Relaxed structures: Ni13In9 with Zn on 5 of 13 Ni sites and Al on 4 of 9 In sites

The cell and atoms relaxed within their starting symmetry. The learned potential PET-MAD chose the sites of any additives.

The crystal (Al4In5Ni8Zn5), relaxed in r2SCAN:
{"group": "Cm", "cell": {"a": 10.208, "b": 8.328, "c": 8.971, "beta": 123.91}, "sites": [["Al", "2a", 0.0036, 0.5, 0.0033], ["Al", "2a", 0.0146, 0, 0.3368], ["Al", "4b", 0.2497, 0.242, 0.192], ["In", "2a", 0.0182, 0.5, 0.3566], ["In", "2a", 0.4517, 0.5, 0.662], ["In", "2a", 0.4663, 0, 0.6465], ["In", "4b", 0.2648, 0.2762, 0.8018], ["Ni", "2a", 0.2151, 0, 0.6544], ["Ni", "2a", 0.2571, 0.5, 0.3165], ["Ni", "4b", 0.0516, 0.2541, 0.8809], ["Ni", "4b", 0.4817, 0.2473, 0.1548], ["Ni", "4b", 0.4892, 0.2678, 0.4868], ["Zn", "2a", 0.0265, 0, 0.037], ["Zn", "2a", 0.2472, 0, 0.9864], ["Zn", "2a", 0.2596, 0.5, 0.0227], ["Zn", "4b", 0.233, 0.2357, 0.4724]]}
